Relaxed structures: HfCr3Ge2

One point defect at a time was put into HfCr3Ge2: Cr vacancy (7-fold site); C interstitial. The perfect cell has 36 atoms. Its lattice was held, and the atoms relaxed.

HfCr3Ge2 (P63/mmc), spin-polarized, relaxed in PBEsol (doubtful):
{"group": "P6_3/mmc", "cell": {"a": 3.993, "c": 12.537}, "sites": [["Cr", "2a", 0, 0, 0], ["Cr", "4f", "1/3", "2/3", 0.0682], ["Ge", "4f", "1/3", "2/3", 0.6295], ["Hf", "2b", 0, 0, 0.25]]}

HfCr3Ge2 (P63/mmc), spin-polarized, relaxed in r2SCAN (doubtful):
{"group": "P6_3/mmc", "cell": {"a": 4.103, "c": 12.674}, "sites": [["Cr", "2a", 0, 0, 0], ["Cr", "4f", "1/3", "2/3", 0.5718], ["Ge", "4f", "1/3", "2/3", 0.1314], ["Hf", "2b", 0, 0, 0.25]]}

A neutral Cr vacancy (7-fold site) in HfCr3Ge2 (P63/mmc), 36-atom cell, spin-polarized, relaxed in PBEsol (doubtful):
{"group": "P31m", "cell": {"a": 6.917, "c": 12.537}, "sites": [["Cr", "1a", 0, 0, 0.4332], ["Cr", "2b", "1/3", "2/3", 0.0702], ["Cr", "2b", "1/3", "2/3", 0.4311], ["Cr", "3c", 0, 0.3334, 0.5674], ["Cr", "3c", 0, 0.3421, 0.9309], ["Cr", "3c", 0, 0.6653, 0.5012], ["Cr", "3c", 0, 0.6669, 0.9992], ["Ge", "1a", 0, 0, 0.6303], ["Ge", "1a", 0, 0, 0.8917], ["Ge", "2b", "1/3", "2/3", 0.6309], ["Ge", "2b", "1/3", "2/3", 0.8693], ["Ge", "3c", 0, 0.299, 0.1223], ["Ge", "3c", 0, 0.3264, 0.3688], ["Hf", "3c", 0, 0.6492, 0.2488], ["Hf", "3c", 0, 0.6744, 0.7526]]}

A neutral Cr vacancy (7-fold site) in HfCr3Ge2 (P63/mmc), 36-atom cell, spin-polarized, relaxed in r2SCAN (doubtful):
{"group": "P31m", "cell": {"a": 7.107, "c": 12.674}, "sites": [["Cr", "1a", 0, 0, 0.4283], ["Cr", "2b", "1/3", "2/3", 0.0739], ["Cr", "2b", "1/3", "2/3", 0.4275], ["Cr", "3c", 0, 0.3336, 0.5721], ["Cr", "3c", 0, 0.3443, 0.9252], ["Cr", "3c", 0, 0.6664, 0.501], ["Cr", "3c", 0, 0.6817, 0.0052], ["Ge", "1a", 0, 0, 0.6319], ["Ge", "1a", 0, 0, 0.8825], ["Ge", "2b", "1/3", "2/3", 0.6331], ["Ge", "2b", "1/3", "2/3", 0.8648], ["Ge", "3c", 0, 0.3054, 0.1259], ["Ge", "3c", 0, 0.3291, 0.3662], ["Hf", "3c", 0, 0.6561, 0.2502], ["Hf", "3c", 0, 0.6739, 0.7511]]}

A neutral C interstitial in HfCr3Ge2 (P63/mmc), 36-atom cell, spin-polarized, relaxed in PBEsol (doubtful):
{"group": "P-62m", "cell": {"a": 6.917, "c": 12.537}, "sites": [["C", "1b", 0, 0, 0.5], ["Cr", "2e", 0, 0, 0.3493], ["Cr", "4h", "1/3", "2/3", 0.3146], ["Cr", "6i", 0, 0.3372, 0.2496], ["Cr", "6i", 0, 0.665, 0.1816], ["Ge", "2e", 0, 0, 0.1337], ["Ge", "4h", "1/3", "2/3", 0.1176], ["Ge", "6i", 0, 0.6596, 0.3761], ["Hf", "3f", 0, 0.3202, 0], ["Hf", "3g", 0, 0.3446, 0.5]]}

A neutral C interstitial in HfCr3Ge2 (P63/mmc), 36-atom cell, spin-polarized, relaxed in r2SCAN (doubtful):
{"group": "P-62m", "cell": {"a": 7.107, "c": 12.674}, "sites": [["C", "1b", 0, 0, 0.5], ["Cr", "2e", 0, 0, 0.3536], ["Cr", "4h", "1/3", "2/3", 0.3169], ["Cr", "6i", 0, 0.3368, 0.2514], ["Cr", "6i", 0, 0.6642, 0.176], ["Ge", "2e", 0, 0, 0.1322], ["Ge", "4h", "1/3", "2/3", 0.1141], ["Ge", "6i", 0, 0.6591, 0.3766], ["Hf", "3f", 0, 0.3174, 0], ["Hf", "3g", 0, 0.3402, 0.5]]}
